Relaxed structures: YInO3

Films of YInO3 with (001) faces were cut to different thicknesses. Each has the bulk's composition, and bare surfaces. The in-plane lattice was held at the bulk's, and all atoms relaxed.

YInO3 (Pnma), relaxed in r2SCAN+D3(BJ):
{"group": "Pnma", "cell": {"a": 5.801, "b": 8.074, "c": 5.47}, "sites": [["In", "4a", 0, 0, 0], ["O", "4c", 0.0687, 0.75, 0.1429], ["O", "8d", 0.1907, 0.5739, 0.6862], ["Y", "4c", 0.0656, 0.25, 0.4774]]}

The (001) surface of YInO3 (Pnma), 5.5 Å film, relaxed in HSE06:
20
Lattice="5.78 0 0 0 8.1447 0 0 0 17.7816" pbc="T T F"
O 1.96 0.333 6.786
O 1.96 3.739 6.786
O 0.379 6.109 6.888
In 0.08 4.125 7.506
In 0.08 8.092 7.506
Y 2.898 2.036 7.574
Y 2.443 6.109 7.695
O 5.191 2.036 7.96
O 4.065 4.688 8.446
O 4.065 7.529 8.446
O 1.175 4.688 9.335
O 1.175 7.529 9.335
O 2.301 2.036 9.822
Y 5.333 6.109 10.087
Y 0.008 2.036 10.207
In 2.97 4.125 10.276
In 2.97 8.092 10.276
O 3.269 6.109 10.893
O 4.85 0.333 10.996
O 4.85 3.739 10.996

The (001) surface of YInO3 (Pnma), 5.5 Å film, relaxed in PBEsol:
20
Lattice="5.7892 0 0 0 8.1183 0 0 0 17.7816" pbc="T T F"
O 1.979 0.318 6.804
O 1.979 3.741 6.804
O 0.384 6.089 6.859
In 0.075 4.108 7.499
In 0.075 8.069 7.499
Y 2.906 2.03 7.593
Y 2.433 6.089 7.71
O 5.184 2.03 7.965
O 4.071 4.686 8.448
O 4.071 7.492 8.448
O 1.176 4.686 9.333
O 1.176 7.492 9.333
O 2.289 2.03 9.816
Y 5.328 6.089 10.072
Y 0.011 2.03 10.189
In 2.97 4.108 10.283
In 2.97 8.069 10.283
O 3.279 6.089 10.922
O 4.873 0.318 10.978
O 4.873 3.741 10.978

The (001) surface of YInO3 (Pnma), 5.5 Å film, relaxed in r2SCAN:
20
Lattice="5.8076 0 0 0 8.1188 0 0 0 17.7816" pbc="T T F"
O 1.976 0.319 6.785
O 1.976 3.741 6.785
O 0.37 6.089 6.872
In 0.075 4.108 7.5
In 0.075 8.07 7.5
Y 2.924 2.03 7.572
Y 2.453 6.089 7.678
O 5.224 2.03 7.956
O 4.079 4.667 8.449
O 4.079 7.512 8.449
O 1.175 4.667 9.333
O 1.175 7.512 9.333
O 2.321 2.03 9.825
Y 5.357 6.089 10.103
Y 0.02 2.03 10.209
In 2.979 4.108 10.281
In 2.979 8.07 10.281
O 3.274 6.089 10.91
O 4.88 0.319 10.996
O 4.88 3.741 10.996

The (001) surface of YInO3 (Pnma), 5.5 Å film, relaxed in r2SCAN+D3(BJ):
20
Lattice="5.8007 0 0 0 8.0743 0 0 0 17.7816" pbc="T T F"
O 1.979 0.31 6.781
O 1.979 3.727 6.781
O 0.362 6.056 6.851
In 0.073 4.087 7.496
In 0.073 8.025 7.496
Y 2.924 2.019 7.575
Y 2.451 6.056 7.665
O 5.222 2.019 7.951
O 4.07 4.638 8.454
O 4.07 7.474 8.454
O 1.17 4.638 9.328
O 1.17 7.474 9.328
O 2.321 2.019 9.831
Y 5.351 6.056 10.117
Y 0.024 2.019 10.206
In 2.973 4.087 10.286
In 2.973 8.025 10.286
O 3.262 6.056 10.93
O 4.879 0.31 11
O 4.879 3.727 11

The (001) surface of YInO3 (Pnma), 8.2 Å film, relaxed in HSE06:
30
Lattice="5.78 0 0 0 8.1447 0 0 0 20.512" pbc="T T F"
O 1.964 0.205 6.679
O 1.964 3.867 6.679
O 0.198 6.109 7.044
In 0.045 0.046 7.431
Y 2.874 2.036 7.353
O 5.089 2.036 7.356
In 0.045 4.026 7.431
Y 2.367 6.109 7.583
O 4.027 4.661 8.5
O 4.027 7.556 8.5
O 1.116 4.668 9.262
O 1.116 7.549 9.262
O 2.362 2.036 9.49
Y 5.307 6.109 9.722
In 2.89 0 10.256
In 2.89 4.072 10.256
Y 0.473 2.036 10.79
O 3.418 6.109 11.022
O 4.664 0.596 11.25
O 4.664 3.477 11.25
O 1.753 0.589 12.012
O 1.753 3.484 12.012
Y 3.413 2.036 12.928
In 5.735 4.118 13.081
In 5.735 8.099 13.081
O 0.691 6.109 13.156
Y 2.906 6.109 13.159
O 5.582 2.036 13.468
O 3.816 4.278 13.833
O 3.816 7.94 13.833

The (001) surface of YInO3 (Pnma), 8.2 Å film, relaxed in PBEsol:
30
Lattice="5.7892 0 0 0 8.1183 0 0 0 20.512" pbc="T T F"
O 1.976 0.195 6.692
O 1.976 3.865 6.692
O 0.199 6.089 7.054
In 0.045 0.053 7.436
Y 2.876 2.03 7.363
O 5.079 2.03 7.365
In 0.045 4.006 7.436
Y 2.364 6.089 7.603
O 4.028 4.65 8.495
O 4.028 7.528 8.495
O 1.117 4.66 9.271
O 1.117 7.518 9.271
O 2.355 2.03 9.485
Y 5.311 6.089 9.726
In 2.895 0 10.256
In 2.895 4.059 10.256
Y 0.479 2.03 10.786
O 3.435 6.089 11.027
O 4.673 0.601 11.241
O 4.673 3.459 11.241
O 1.761 0.591 12.017
O 1.761 3.469 12.017
Y 3.426 2.03 12.909
In 5.744 4.112 13.076
O 0.71 6.089 13.147
Y 2.913 6.089 13.149
In 5.744 8.066 13.076
O 5.59 2.03 13.458
O 3.813 4.254 13.82
O 3.813 7.924 13.82

The (001) surface of YInO3 (Pnma), 8.2 Å film, relaxed in r2SCAN:
30
Lattice="5.8076 0 0 0 8.1188 0 0 0 20.512" pbc="T T F"
O 2.001 0.196 6.687
O 2.001 3.864 6.687
O 0.228 6.089 7.002
In 0.063 0.034 7.436
Y 2.921 2.03 7.356
O 5.15 2.03 7.414
In 0.063 4.026 7.436
Y 2.409 6.089 7.569
O 4.062 4.654 8.508
O 4.062 7.525 8.508
O 1.115 4.641 9.275
O 1.115 7.537 9.275
O 2.398 2.03 9.486
Y 5.342 6.089 9.787
In 2.904 0 10.256
In 2.904 4.059 10.256
Y 0.466 2.03 10.725
O 3.409 6.089 11.026
O 4.693 0.582 11.237
O 4.693 3.478 11.237
O 1.746 0.594 12.004
O 1.746 3.465 12.004
Y 3.399 2.03 12.943
In 5.745 4.093 13.076
O 0.657 6.089 13.098
In 5.745 8.085 13.076
Y 2.887 6.089 13.156
O 5.58 2.03 13.51
O 3.807 4.255 13.825
O 3.807 7.923 13.825

The (001) surface of YInO3 (Pnma), 8.2 Å film, relaxed in r2SCAN+D3(BJ):
30
Lattice="5.8007 0 0 0 8.0743 0 0 0 20.512" pbc="T T F"
O 2.018 0.19 6.692
O 2.018 3.847 6.692
O 0.244 6.056 6.965
In 0.073 0.024 7.438
Y 2.938 2.019 7.361
O 5.167 2.019 7.445
In 0.073 4.013 7.438
Y 2.425 6.056 7.564
O 4.068 4.632 8.518
O 4.068 7.479 8.518
O 1.109 4.61 9.279
O 1.109 7.501 9.279
O 2.408 2.019 9.483
Y 5.341 6.056 9.825
In 2.9 0 10.256
In 2.9 4.037 10.256
Y 0.46 2.019 10.687
O 3.393 6.056 11.029
O 4.691 0.573 11.233
O 4.691 3.464 11.233
O 1.733 0.595 11.994
O 1.733 3.442 11.994
Y 3.376 2.019 12.948
In 5.727 4.062 13.074
O 0.634 6.056 13.067
In 5.727 8.05 13.074
Y 2.863 6.056 13.151
O 5.557 2.019 13.547
O 3.783 4.227 13.82
O 3.783 7.884 13.82

The (001) surface of YInO3 (Pnma), 10.9 Å film, relaxed in HSE06:
40
Lattice="5.78 0 0 0 8.1447 0 0 0 23.2424" pbc="T T F"
O 2.051 0.19 6.722
O 2.051 3.882 6.722
O 0.372 6.109 6.961
Y 2.975 2.036 7.371
Y 2.555 6.109 7.417
In 0.112 4.083 7.516
In 0.112 8.134 7.516
O 5.216 2.036 7.572
O 4.055 4.709 8.526
O 4.055 7.508 8.526
O 0.973 4.495 9.41
O 0.973 7.722 9.41
O 2.457 2.036 9.456
Y 5.38 6.109 10.072
In 2.881 4.109 10.227
In 2.881 8.108 10.227
Y 0.436 2.036 10.508
O 3.271 6.109 11.022
O 4.606 0.679 11.301
O 4.606 3.393 11.301
O 1.716 0.679 11.942
O 1.716 3.393 11.942
O 0.381 6.109 12.22
Y 3.326 2.036 12.734
In 5.771 4.109 13.015
In 5.771 8.108 13.015
Y 2.49 6.109 13.17
O 5.347 2.036 13.787
O 3.863 4.495 13.832
O 3.863 7.722 13.832
O 1.165 4.709 14.716
O 1.165 7.508 14.716
O 2.326 2.036 15.67
In 3.002 4.083 15.726
In 3.002 8.134 15.726
Y 5.445 6.109 15.826
Y 0.085 2.036 15.871
O 3.262 6.109 16.281
O 4.941 0.19 16.521
O 4.941 3.882 16.521

The (001) surface of YInO3 (Pnma), 10.9 Å film, relaxed in r2SCAN:
40
Lattice="5.8076 0 0 0 8.1188 0 0 0 23.2424" pbc="T T F"
O 2.059 0.193 6.73
O 2.059 3.867 6.73
O 0.355 6.089 6.923
Y 3.002 2.03 7.385
In 0.103 4.076 7.502
Y 2.54 6.089 7.459
In 0.103 8.102 7.502
O 5.258 2.03 7.666
O 4.078 4.683 8.529
O 4.078 7.495 8.529
O 1.001 4.513 9.387
O 1.001 7.665 9.387
O 2.469 2.03 9.467
Y 5.401 6.089 10.076
In 2.896 4.092 10.233
In 2.896 8.086 10.233
Y 0.419 2.03 10.471
O 3.285 6.089 11.027
O 4.632 0.668 11.3
O 4.632 3.391 11.3
O 1.728 0.668 11.942
O 1.728 3.391 11.942
O 0.381 6.089 12.215
Y 3.322 2.03 12.771
In 5.8 4.092 13.01
In 5.8 8.086 13.01
Y 2.497 6.089 13.166
O 5.373 2.03 13.775
O 3.905 4.513 13.855
O 3.905 7.665 13.855
O 1.174 4.683 14.713
O 1.174 7.495 14.713
O 2.354 2.03 15.577
In 3.007 4.076 15.741
In 3.007 8.102 15.741
Y 5.444 6.089 15.783
Y 0.099 2.03 15.857
O 3.259 6.089 16.319
O 4.963 0.193 16.512
O 4.963 3.867 16.512

The (001) surface of YInO3 (Pnma), 10.9 Å film, relaxed in r2SCAN+D3(BJ):
40
Lattice="5.8007 0 0 0 8.0743 0 0 0 23.2424" pbc="T T F"
O 2.059 0.194 6.735
O 2.059 3.843 6.735
O 0.347 6.056 6.904
Y 3.008 2.019 7.399
In 0.103 4.056 7.503
Y 2.532 6.056 7.478
In 0.103 8.056 7.503
O 5.264 2.019 7.714
O 4.074 4.653 8.536
O 4.074 7.459 8.536
O 1.006 4.499 9.381
O 1.006 7.612 9.381
O 2.462 2.019 9.474
Y 5.391 6.056 10.085
In 2.891 4.067 10.238
In 2.891 8.044 10.238
Y 0.405 2.019 10.454
O 3.279 6.056 11.03
O 4.628 0.659 11.298
O 4.628 3.378 11.298
O 1.727 0.659 11.944
O 1.727 3.378 11.944
O 0.379 6.056 12.212
Y 3.305 2.019 12.788
In 5.791 4.067 13.005
In 5.791 8.044 13.005
Y 2.49 6.056 13.157
O 5.362 2.019 13.769
O 3.907 4.499 13.861
O 3.907 7.612 13.861
O 1.173 4.653 14.706
O 1.173 7.459 14.706
O 2.363 2.019 15.529
In 3.003 4.056 15.74
In 3.003 8.056 15.74
Y 0.107 2.019 15.843
Y 5.432 6.056 15.764
O 3.248 6.056 16.338
O 4.959 0.194 16.508
O 4.959 3.843 16.508
